Relaxed point defects in Pb4TiO6 (Cc)

Each is one defect in a periodic cell, named by the atoms that it adds and removes. Nearby atoms may have rearranged, and its site needn't be the most stable one. Unless it was free, the lattice is the bulk crystal's, which may come from another functional.

Mn in place of one Ti atom (MnO36Pb24Ti5, charge +3), loosely relaxed in r2SCAN:
66
Lattice="-10.3532 0 -0.023 -5.1766 10.024 -0.0115 3.6243 0 -12.0889" pbc="T T T"
Pb -6.81 0.796 -12.05
O -2.899 5.8 -11.391
O -8.105 9.155 -11.279
O -7.993 2.401 -10.96
O -8.413 6.116 -10.877
O -3.066 9.202 -10.857
O -3.256 2.493 -10.56
Pb -9.992 8.132 -10.528
Pb -4.718 4.99 -10.366
Pb 0.233 1.734 -10.278
O 0.137 4.013 -9.999
O -5.176 7.25 -10.013
O -5.083 0.754 -9.613
Ti -8.989 5.154 -9.366
Ti -3.839 8.33 -9.393
Mn -3.812 1.714 -9.249
Pb -6.911 2.332 -8.49
Pb -6.912 8.722 -8.496
Pb -1.734 5.399 -8.36
O -2.699 0.988 -8.298
O -4.524 2.853 -8.272
O -7.699 4.361 -8.347
O -4.771 9.451 -8.263
O -9.924 6.192 -8.187
O -2.758 7.436 -8.245
O -7.698 1.865 -6.464
Pb -4.658 5.684 -6.484
O -7.581 8.554 -6.358
Pb 0.435 2.34 -6.324
Pb -9.818 8.998 -6.349
O -2.48 5.075 -6.192
Pb -3.314 9.079 -6.156
Pb -8.459 5.754 -5.984
Pb -3.302 2.462 -5.878
O -4.606 7.511 -5.208
O -4.59 0.838 -5.033
O -9.734 4.166 -5.04
O -4.839 3.908 -4.842
O 0.436 0.777 -4.633
O -9.745 7.543 -4.57
Pb -6.668 1.614 -4.428
Pb -6.577 8.325 -4.383
Pb -1.379 4.992 -4.24
O -12.072 9.289 -4.209
O -1.746 2.647 -4.066
O -6.813 5.964 -4.123
Ti -5.565 4.849 -3.414
Ti -10.79 8.4 -3.29
Ti -0.432 1.633 -3.243
Pb -3.575 7.833 -2.47
O -4.331 5.693 -2.389
Pb -3.571 1.379 -2.27
Pb -8.682 4.582 -2.276
O -9.73 2.601 -2.18
O -11.7 7.253 -2.169
O -6.422 3.835 -2.129
O -1.35 0.605 -1.972
O -10.033 9.54 -2.046
Pb -6.48 0.868 -0.565
Pb -6.624 7.688 -0.513
Pb -11.69 4.206 -0.299
Pb -4.95 4.466 -0.252
O -4.395 8.001 -0.327
O -4.463 1.778 -0.152
O -9.575 4.827 -0.111
Pb -10.387 7.531 -0.034

Mn in place of one Ti atom (MnO36Pb24Ti5, charge +1, atomic moments summing to 1.9 μB), loosely relaxed in r2SCAN:
66
Lattice="-10.3532 0 -0.023 -5.1766 10.024 -0.0115 3.6243 0 -12.0889" pbc="T T T"
O -8.104 2.524 -11.297
O -2.86 5.862 -11.344
O -8.061 9.192 -11.263
O -8.239 6.071 -10.802
O -3.031 9.34 -10.806
O -3.148 2.52 -10.57
Pb -4.748 5.047 -10.376
Pb -9.972 8.293 -10.424
Pb 0.32 1.765 -10.342
O 0.119 4.076 -10.082
O -5.073 7.363 -10.052
O -5.053 0.677 -9.898
Ti -8.958 5.122 -9.364
Ti -3.79 8.445 -9.36
Mn -3.852 1.686 -9.261
Pb -6.991 2.107 -8.439
Pb -1.733 5.479 -8.377
Pb -6.908 8.759 -8.445
O -2.754 0.856 -8.284
O -7.785 4.209 -8.332
O -2.642 7.551 -8.283
O -4.717 2.737 -8.203
O -4.735 9.493 -8.158
O -9.879 6.157 -8.135
Pb -4.703 5.63 -6.45
Pb 0.441 2.266 -6.391
Pb -9.882 8.972 -6.432
O -7.697 1.842 -6.287
O -7.663 8.542 -6.303
O -2.501 5.209 -6.237
Pb -8.5 5.711 -6.054
Pb -3.316 9.05 -6.074
Pb -3.336 2.412 -5.938
O -9.827 4.142 -5.165
O -4.662 7.485 -5.194
O -4.647 0.805 -5.101
O -4.816 3.989 -4.772
O 0.364 0.686 -4.687
O -9.944 7.374 -4.731
Pb -6.649 1.594 -4.316
Pb -1.416 4.981 -4.294
Pb -6.612 8.308 -4.343
O -12.059 9.301 -4.066
O -1.729 2.631 -4.031
O -6.856 5.978 -4.049
Ti -0.437 1.589 -3.277
Ti -5.588 4.902 -3.345
Ti -10.758 8.276 -3.319
Pb -3.539 7.871 -2.374
Pb -3.583 1.229 -2.29
Pb -8.715 4.555 -2.319
O -4.407 5.769 -2.262
O -9.651 2.5 -2.232
O -9.65 9.194 -2.214
O -6.478 3.87 -2.097
O -11.676 7.213 -2.115
O -1.338 0.557 -2.02
Pb -11.719 4.442 -0.402
Pb -6.565 7.793 -0.431
Pb -6.602 1.074 -0.331
O -4.433 1.573 -0.171
Pb -5.018 4.471 -0.173
O -9.521 4.825 -0.185
O -4.337 8.125 -0.243
Pb -10.307 7.659 -0.05
Pb -10.361 0.996 -0.049

Mn in place of one Ti atom (MnO36Pb24Ti5, charge -1, atomic moments summing to 3.8 μB), loosely relaxed in r2SCAN:
66
Lattice="-10.3532 0 -0.023 -5.1766 10.024 -0.0115 3.6243 0 -12.0889" pbc="T T T"
Pb -1.522 4.273 -12.066
Pb -6.702 7.639 -12.008
O -8.057 2.556 -11.329
O -2.876 5.838 -11.164
O -8.023 9.221 -11.144
O -2.788 2.66 -10.866
O -8.113 5.995 -10.776
O -3.02 9.232 -10.684
O -4.997 1.023 -10.473
Pb 0.366 1.716 -10.398
Pb -4.818 4.996 -10.352
Pb -10.042 8.683 -10.283
O 0.157 4.052 -10.096
O -5.144 7.303 -9.992
Mn -3.705 1.909 -9.4
Ti -8.917 5.088 -9.359
Ti -3.836 8.358 -9.28
Pb -6.935 2.003 -8.421
Pb -1.721 5.425 -8.394
Pb -6.962 9.141 -8.405
O -7.784 4.125 -8.329
O -2.363 1.292 -8.241
O -9.86 6.129 -8.152
O -2.689 7.455 -8.217
O -4.678 9.489 -8.072
O -4.804 2.477 -7.968
Pb 0.46 2.269 -6.492
Pb -4.762 5.554 -6.451
Pb -10.003 8.924 -6.448
O -7.701 1.793 -6.275
O -2.564 5.092 -6.29
O -7.781 8.679 -6.305
Pb -3.302 2.263 -6.183
Pb -8.532 5.732 -6.043
Pb -3.387 9.026 -6.01
O -4.689 0.754 -5.205
O -9.878 4.158 -5.247
O -4.762 7.446 -5.221
O 0.281 0.661 -4.807
O -10.043 7.314 -4.781
O -4.966 4.096 -4.703
Pb -6.684 8.34 -4.352
Pb -6.579 1.635 -4.348
Pb -1.481 4.964 -4.344
O -12.021 9.327 -3.991
O -1.645 2.713 -3.89
O -7.036 6.039 -3.946
Ti -0.413 1.548 -3.314
Ti -5.689 5.014 -3.278
Ti -10.768 8.221 -3.301
Pb -3.572 1.161 -2.389
Pb -8.777 4.459 -2.35
O -4.507 5.929 -2.258
Pb -3.54 7.944 -2.253
O -9.532 9.071 -2.318
O -1.376 0.45 -2.205
O -9.559 2.324 -2.2
O -6.564 3.925 -2.051
O -11.708 7.225 -2.051
Pb -6.57 1.068 -0.351
Pb -11.737 4.46 -0.408
O -4.283 1.416 -0.253
Pb -6.476 7.725 -0.317
O -9.493 4.794 -0.207
Pb -10.319 1.025 -0.094
O -4.255 8.102 -0.09

Mn in place of one Ti atom (MnO36Pb24Ti5, charge -3, atomic moments summing to 4.1 μB), loosely relaxed in r2SCAN:
66
Lattice="-10.3532 0 -0.023 -5.1766 10.024 -0.0115 3.6243 0 -12.0889" pbc="T T T"
Pb -1.476 4.19 -12.067
Pb -6.639 7.531 -11.94
O -8.031 2.517 -11.2
O -2.748 5.836 -11.158
O -7.905 9.143 -11.129
O -2.974 2.871 -10.933
O -8.105 5.939 -10.767
O -3.039 9.271 -10.792
O -4.905 0.812 -10.609
Pb -4.631 4.757 -10.376
Pb 0.385 1.672 -10.303
Pb -9.945 8.574 -10.296
O 0.143 4.025 -10.045
O -5.09 7.318 -10.018
Ti -3.799 8.389 -9.351
Mn -3.624 1.605 -9.312
Ti -8.912 5.058 -9.33
Pb -1.734 5.477 -8.385
Pb -6.764 2.076 -8.336
O -7.77 4.103 -8.32
O -2.596 7.545 -8.269
Pb -7.037 9.102 -8.272
O -2.14 1.268 -8.065
O -9.851 6.119 -8.136
O -4.566 9.527 -8.122
O -4.678 2.821 -7.977
Pb -10.062 9.089 -6.67
Pb 0.47 2.282 -6.543
Pb -4.879 5.553 -6.537
Pb -3.214 2.406 -6.257
O -2.65 5.245 -6.302
O -7.675 1.796 -6.248
O -7.931 8.57 -6.191
Pb -3.368 8.991 -6.12
Pb -8.668 5.808 -5.919
O -4.689 0.92 -5.431
O -4.859 7.501 -5.371
O -10.033 4.129 -5.252
O 0.108 0.734 -4.869
O -5.046 4.212 -4.712
O -10.203 7.03 -4.662
Pb -6.505 1.662 -4.37
Pb -1.576 5.046 -4.32
Pb -6.694 8.391 -4.337
O -11.891 9.388 -3.996
O -7.124 6.113 -3.881
O -1.736 2.778 -3.664
Ti -0.479 1.571 -3.304
Ti -5.753 5.099 -3.268
Ti -10.739 8.175 -3.31
Pb -8.82 4.386 -2.353
O -9.398 8.971 -2.402
Pb -3.601 1.112 -2.311
O -9.502 2.239 -2.264
O -4.587 6.077 -2.298
Pb -3.537 8.056 -2.326
O -1.411 0.437 -2.183
O -6.587 3.967 -2.05
O -11.755 7.28 -2.045
Pb -11.696 4.343 -0.356
Pb -6.453 7.642 -0.398
Pb -6.667 1.062 -0.266
O -4.308 1.405 -0.153
O -9.446 4.596 -0.189
O -4.284 8.215 -0.221
Pb -10.358 0.9 -0.035

Mn in place of one Ti atom (MnO36Pb24Ti5, charge -2, atomic moments summing to 4.6 μB), loosely relaxed in r2SCAN:
66
Lattice="-10.3532 0 -0.023 -5.1766 10.024 -0.0115 3.6243 0 -12.0889" pbc="T T T"
Pb -1.424 4.251 -12.058
Pb -6.67 7.624 -12.075
O -7.998 2.593 -11.2
O -2.732 5.872 -11.147
O -7.906 9.204 -11.14
O -2.894 2.905 -10.956
O -8.15 5.984 -10.808
O -4.919 0.897 -10.677
O -3.017 9.307 -10.699
Pb -4.68 4.907 -10.42
Pb 0.455 1.705 -10.34
Pb -9.951 8.683 -10.305
O -5.05 7.293 -10.128
O 0.139 4.039 -10.002
Mn -3.688 1.903 -9.403
Ti -8.912 5.108 -9.348
Ti -3.845 8.384 -9.336
Pb -1.718 5.5 -8.4
Pb -7.031 8.696 -8.354
Pb -6.758 2.176 -8.285
O -7.738 4.198 -8.32
O -2.693 7.541 -8.206
O -3.02 0.546 -8.078
O -9.837 6.164 -8.142
O -4.804 9.433 -8.141
O -4.684 2.892 -7.842
Pb 0.511 2.322 -6.491
Pb -4.799 5.418 -6.478
Pb -9.978 8.972 -6.512
Pb -3.139 2.118 -6.331
O -2.594 5.063 -6.326
O -7.643 1.971 -6.198
O -7.826 8.38 -6.218
Pb -3.443 9.003 -6.102
Pb -8.581 5.753 -5.961
O -4.61 0.82 -5.266
O -4.758 7.449 -5.271
O -9.982 4.12 -5.201
O 0.175 0.742 -4.857
O -10.101 7.239 -4.782
O -4.942 4.146 -4.621
Pb -6.476 1.678 -4.325
Pb -1.583 4.966 -4.34
Pb -6.642 8.314 -4.32
O -11.965 9.366 -4.097
O -7.083 6.047 -3.919
O -1.753 2.761 -3.742
Ti -10.778 8.222 -3.353
Ti -0.476 1.577 -3.316
Ti -5.704 5.079 -3.236
Pb -8.783 4.403 -2.376
O -9.537 9.059 -2.35
Pb -3.591 1.175 -2.343
Pb -3.547 8.077 -2.297
O -1.424 0.431 -2.249
O -9.552 2.272 -2.223
O -4.6 6.112 -2.243
O -11.761 7.268 -2.103
O -6.551 3.962 -2.025
Pb -11.691 4.414 -0.39
Pb -6.6 1.113 -0.29
Pb -6.431 7.701 -0.334
O -4.247 1.472 -0.164
O -9.45 4.756 -0.237
Pb -10.354 0.964 -0.055
O -4.232 8.212 -0.139

Mn in place of one Ti atom (MnO36Pb24Ti5, atomic moments summing to 2.8 μB), loosely relaxed in r2SCAN:
66
Lattice="-10.3532 0 -0.023 -5.1766 10.024 -0.0115 3.6243 0 -12.0889" pbc="T T T"
Pb -6.67 7.645 -12.103
O -8.08 2.546 -11.324
O -2.901 5.849 -11.294
O -8.003 9.186 -11.204
O -8.163 6.039 -10.788
O -3.041 9.334 -10.763
O -2.964 2.601 -10.714
Pb 0.359 1.753 -10.383
Pb -4.804 5.032 -10.372
Pb -9.979 8.499 -10.351
O -4.949 0.88 -10.256
O 0.143 4.079 -10.102
O -5.087 7.351 -10.041
Ti -8.938 5.118 -9.367
Mn -3.778 1.819 -9.325
Ti -3.815 8.439 -9.334
Pb -6.928 2.101 -8.389
Pb -1.731 5.491 -8.407
Pb -6.953 8.837 -8.416
O -7.791 4.178 -8.326
O -2.641 7.556 -8.281
O -2.864 0.851 -8.18
O -9.868 6.163 -8.153
O -4.745 9.498 -8.129
O -4.735 2.682 -8.019
Pb -4.727 5.598 -6.455
Pb -9.909 8.968 -6.455
Pb 0.444 2.277 -6.422
O -7.708 1.852 -6.267
O -2.522 5.192 -6.284
O -7.703 8.537 -6.281
Pb -3.346 2.333 -6.078
Pb -8.52 5.73 -6.04
Pb -3.355 9.05 -6.035
O -4.677 0.797 -5.165
O -9.854 4.15 -5.187
O -4.688 7.463 -5.179
O -4.857 4.035 -4.753
O -9.993 7.342 -4.761
O 0.329 0.673 -4.744
Pb -6.624 1.609 -4.316
Pb -1.459 4.97 -4.323
Pb -6.632 8.312 -4.325
O -12.055 9.307 -4.052
O -6.918 5.996 -3.996
O -1.67 2.676 -3.924
Ti -0.414 1.563 -3.279
Ti -5.616 4.932 -3.317
Ti -10.767 8.248 -3.327
Pb -3.568 1.201 -2.34
Pb -8.744 4.497 -2.345
Pb -3.542 7.868 -2.304
O -9.598 9.139 -2.282
O -9.574 2.397 -2.211
O -4.447 5.794 -2.219
O -1.344 0.507 -2.08
O -6.515 3.862 -2.104
O -11.685 7.21 -2.094
Pb -11.746 4.466 -0.408
Pb -6.522 7.781 -0.379
Pb -6.59 1.066 -0.315
O -4.36 1.499 -0.214
O -9.523 4.807 -0.211
O -4.296 8.124 -0.163
Pb -10.326 1.016 -0.062
Pb -5.122 4.346 -0.08

Mn in place of one Ti atom (MnO36Pb24Ti5, charge +2, atomic moments summing to 1 μB), loosely relaxed in r2SCAN:
66
Lattice="-10.3532 0 -0.023 -5.1766 10.024 -0.0115 3.6243 0 -12.0889" pbc="T T T"
Pb -6.779 0.872 -12.059
O -2.873 5.814 -11.392
O -8.1 9.163 -11.253
O -8.035 2.451 -11.093
O -8.345 6.082 -10.846
O -3.02 9.258 -10.831
O -3.234 2.446 -10.606
Pb -9.999 8.161 -10.486
Pb -4.717 5.015 -10.361
Pb 0.251 1.751 -10.303
O -5.127 7.315 -10.084
O 0.12 4.027 -10.026
O -5.076 0.663 -9.736
Ti -8.976 5.122 -9.364
Ti -3.827 8.38 -9.391
Mn -3.832 1.654 -9.274
Pb -6.926 8.734 -8.47
O -2.653 0.936 -8.356
Pb -6.934 2.23 -8.441
Pb -1.735 5.42 -8.361
O -7.734 4.277 -8.336
O -2.744 7.46 -8.264
O -4.612 2.731 -8.23
O -9.907 6.165 -8.175
O -4.771 9.467 -8.236
Pb -4.654 5.685 -6.484
O -7.688 1.865 -6.372
Pb -9.847 9.005 -6.354
Pb 0.439 2.328 -6.329
O -7.616 8.61 -6.322
O -2.47 5.167 -6.198
Pb -3.326 9.079 -6.132
Pb -8.472 5.753 -6.002
Pb -3.314 2.441 -5.907
O -4.636 7.517 -5.207
O -9.754 4.172 -5.072
O -4.613 0.833 -5.038
O -4.828 3.949 -4.831
O 0.42 0.751 -4.642
O -9.791 7.492 -4.61
Pb -6.665 1.6 -4.359
Pb -6.595 8.336 -4.363
Pb -1.393 4.99 -4.246
O -12.069 9.287 -4.184
O -6.836 5.977 -4.113
O -1.729 2.644 -4.049
Ti -5.576 4.878 -3.409
Ti -10.783 8.361 -3.293
Ti -0.43 1.622 -3.243
O -4.361 5.738 -2.371
Pb -3.572 7.863 -2.441
Pb -3.579 1.333 -2.272
Pb -8.691 4.583 -2.282
O -9.7 2.577 -2.19
O -11.712 7.238 -2.164
O -6.434 3.858 -2.128
O -9.923 9.435 -2.082
O -1.345 0.591 -1.986
Pb -6.534 0.947 -0.458
Pb -6.606 7.728 -0.478
Pb -11.692 4.284 -0.352
O -4.376 8.014 -0.303
O -4.456 1.728 -0.161
Pb -4.956 4.476 -0.244
O -9.545 4.817 -0.133
Pb -10.369 7.57 -0.023
